Relaxed point defects in Al2Si4O11 (P-1)

Each is one defect in a periodic cell, named by the atoms that it adds and removes. Nearby atoms may have rearranged, and its site needn't be the most stable one. Unless it was free, the lattice is the bulk crystal's, which may come from another functional.

One interstitial K atom (Al8KO44Si16, charge +1), loosely relaxed in r2SCAN+rVV10:
69
Lattice="10.3635 0.0062 0.0356 0.7719 4.7227 -9.2026 4.9682 9.111 0.0034" pbc="T T T"
Al 7.173 8.364 -9.173
Al 14.613 12.917 -9.163
O 5.793 4.817 -9.105
Al 7.333 5.488 -9.129
Al 12.294 8.492 -9.145
Al 4.826 10.019 -9.074
O 3.463 9.071 -8.731
O 3.293 5.041 -8.107
O 11.811 7.064 -8.116
O 11.306 9.805 -8.068
O 9.279 11.611 -8.063
O 8.624 4.928 -7.97
O 6.917 7.006 -8.006
O 6.239 9.636 -8.012
O 14.657 11.58 -7.957
Si 3.638 5.324 -6.543
Si 6.448 6.835 -6.464
Si 11.503 6.97 -6.521
Si 11.558 9.982 -6.473
Si 8.886 5.261 -6.389
Si 6.474 9.831 -6.412
Si 9.072 11.525 -6.448
Si 14.341 11.496 -6.375
O 4.931 6.284 -6.334
O 10.064 6.345 -6.201
O 7.816 10.605 -6.07
O 12.961 10.7 -6.113
O 2.354 6.09 -5.902
O 11.609 8.463 -5.882
O 3.906 3.897 -5.845
O 7.499 5.826 -5.764
O 6.471 8.321 -5.789
O 5.198 10.625 -5.782
O 10.379 10.838 -5.801
O 9.309 3.849 -5.713
K 3.827 8.477 -5.332
O 11.361 3.468 -3.377
O 9.567 5.475 -3.389
O 8.179 7.74 -3.445
O 6.796 10.041 -3.399
O 6.195 3.222 -3.278
O 4.55 5.322 -3.317
O 12.371 9.907 -3.274
O 13.343 7.44 -3.197
O 10.769 7.829 -3.061
O 3.572 2.88 -2.976
O 5.569 7.736 -3.041
Si 2.045 2.405 -2.76
O 8.811 2.969 -2.844
Si 9.437 6.972 -2.786
Si 6.947 8.548 -2.783
Si 4.827 3.851 -2.68
Si 9.996 4.059 -2.721
Si 7.364 2.296 -2.629
Si 4.342 6.771 -2.646
Si 12.186 8.424 -2.626
O 1.681 2.328 -1.161
O 10.348 4.425 -1.16
O 9.18 6.881 -1.176
O 7.27 8.773 -1.198
O 6.931 2.129 -1.065
O 5.016 4.104 -1.066
O 4.091 6.658 -1.056
O 12.395 8.546 -1.018
O 15.134 9.224 -0.26
Al 1.278 0.895 -0.106
O 7.856 4.469 -0.067
Al 9.189 5.488 -0.019
Al 8.581 8.293 -0.031

One interstitial K atom (Al8KO44Si16, charge -1), loosely relaxed in r2SCAN+rVV10:
69
Lattice="10.3635 0.0062 0.0356 0.7719 4.7227 -9.2026 4.9682 9.111 0.0034" pbc="T T T"
Al 7.34 5.5 -9.166
Al 7.117 8.414 -9.154
Al 14.662 12.873 -9.16
O 8.621 9.168 -9.056
Al 4.464 9.855 -9.132
O 11.815 7.172 -8.207
O 3.356 5.107 -8.143
O 6.146 9.703 -8.124
O 11.4 9.964 -8.083
O 9.273 11.651 -8.078
O 8.602 4.973 -7.989
O 6.843 6.996 -8.048
O 3.602 8.758 -7.971
O 14.426 11.559 -7.983
Si 3.645 5.37 -6.568
Si 11.531 7.055 -6.629
Si 6.441 6.877 -6.487
Si 6.383 9.876 -6.54
Si 11.549 10.041 -6.476
Si 9.008 11.544 -6.481
Si 8.916 5.321 -6.433
Si 14.258 11.522 -6.388
O 4.978 6.236 -6.263
O 10.113 6.38 -6.265
O 7.727 10.647 -6.152
O 2.366 6.166 -5.968
O 3.831 3.92 -5.878
O 6.439 8.379 -5.866
O 11.563 8.515 -5.908
O 12.876 10.808 -5.945
O 9.32 3.903 -5.761
O 7.557 5.935 -5.782
O 5.149 10.672 -5.834
O 10.295 10.83 -5.824
K 3.811 8.502 -5.285
O 11.345 3.418 -3.364
O 9.571 5.425 -3.369
O 8.183 7.703 -3.428
O 6.824 10.027 -3.403
O 6.201 3.161 -3.302
O 4.662 5.311 -3.29
O 12.374 9.839 -3.255
O 3.601 2.848 -3.138
O 13.359 7.358 -3.148
O 5.551 7.761 -3.093
O 10.771 7.785 -3.028
O 8.809 2.919 -2.916
Si 2.091 2.406 -2.77
Si 9.438 6.92 -2.768
Si 6.943 8.535 -2.787
Si 4.828 3.804 -2.696
Si 9.996 4.004 -2.674
Si 7.372 2.247 -2.646
Si 4.388 6.736 -2.579
Si 12.204 8.352 -2.596
O 1.832 2.304 -1.17
O 9.142 6.814 -1.173
O 7.23 8.727 -1.196
O 6.999 2.14 -1.067
O 4.981 3.954 -1.087
O 10.252 4.289 -1.1
O 4.306 6.696 -0.979
O 12.452 8.54 -1.009
O 5.032 0.087 -0.082
O 10.192 0.137 -0.104
Al 1.286 0.981 -0.086
Al 8.576 8.29 -0.065
Al 11.87 3.989 0.012
Al 9.22 5.419 0

One interstitial K atom (Al8KO44Si16, atomic moments summing to 0.3 μB), relaxed in r2SCAN+rVV10:
69
Lattice="10.3635 0.0062 0.0356 0.7719 4.7227 -9.2026 4.9682 9.111 0.0034" pbc="T T T"
Al 7.334 5.498 -9.157
Al 7.141 8.393 -9.164
Al 12.514 8.608 -9.156
Al 14.635 12.888 -9.157
O 8.634 9.17 -9.113
Al 4.614 9.9 -9.095
O 11.801 7.136 -8.183
O 3.587 8.803 -8.18
O 3.338 5.088 -8.134
O 6.187 9.692 -8.089
O 11.404 9.922 -8.09
O 9.286 11.64 -8.074
O 8.606 4.955 -7.988
O 6.861 7 -8.036
O 14.472 11.54 -7.987
Si 3.64 5.358 -6.561
Si 11.51 7.024 -6.596
Si 6.441 6.864 -6.479
Si 6.423 9.865 -6.497
Si 11.558 10.024 -6.477
Si 9.035 11.543 -6.471
Si 8.899 5.3 -6.422
Si 14.283 11.51 -6.386
O 4.952 6.267 -6.287
O 10.084 6.374 -6.247
O 7.76 10.643 -6.122
O 2.352 6.139 -5.956
O 12.907 10.769 -5.983
O 3.865 3.918 -5.868
O 11.579 8.498 -5.912
O 9.326 3.885 -5.758
O 7.528 5.889 -5.78
O 6.457 8.363 -5.844
O 5.167 10.655 -5.828
O 10.327 10.83 -5.824
K 3.812 8.492 -5.319
O 11.359 3.442 -3.365
O 9.574 5.443 -3.37
O 8.165 7.708 -3.434
O 6.807 10.036 -3.393
O 6.207 3.192 -3.281
O 4.627 5.316 -3.299
O 12.379 9.867 -3.259
O 13.342 7.38 -3.167
O 3.599 2.854 -3.09
O 5.539 7.766 -3.067
O 10.758 7.813 -3.041
O 8.818 2.939 -2.881
Si 2.082 2.409 -2.769
Si 9.43 6.941 -2.777
Si 6.935 8.541 -2.784
Si 4.829 3.821 -2.692
Si 10.005 4.027 -2.687
Si 7.377 2.267 -2.636
Si 4.363 6.747 -2.605
Si 12.191 8.379 -2.61
O 1.798 2.337 -1.158
O 9.147 6.834 -1.177
O 7.238 8.748 -1.196
O 6.977 2.145 -1.062
O 4.964 4.009 -1.071
O 10.302 4.334 -1.111
O 4.219 6.662 -1.004
O 12.432 8.54 -1.016
O 5.024 0.099 -0.055
O 10.189 0.114 -0.149
Al 1.288 0.947 -0.098
Al 8.578 8.293 -0.058
Al 9.215 5.448 -0.002
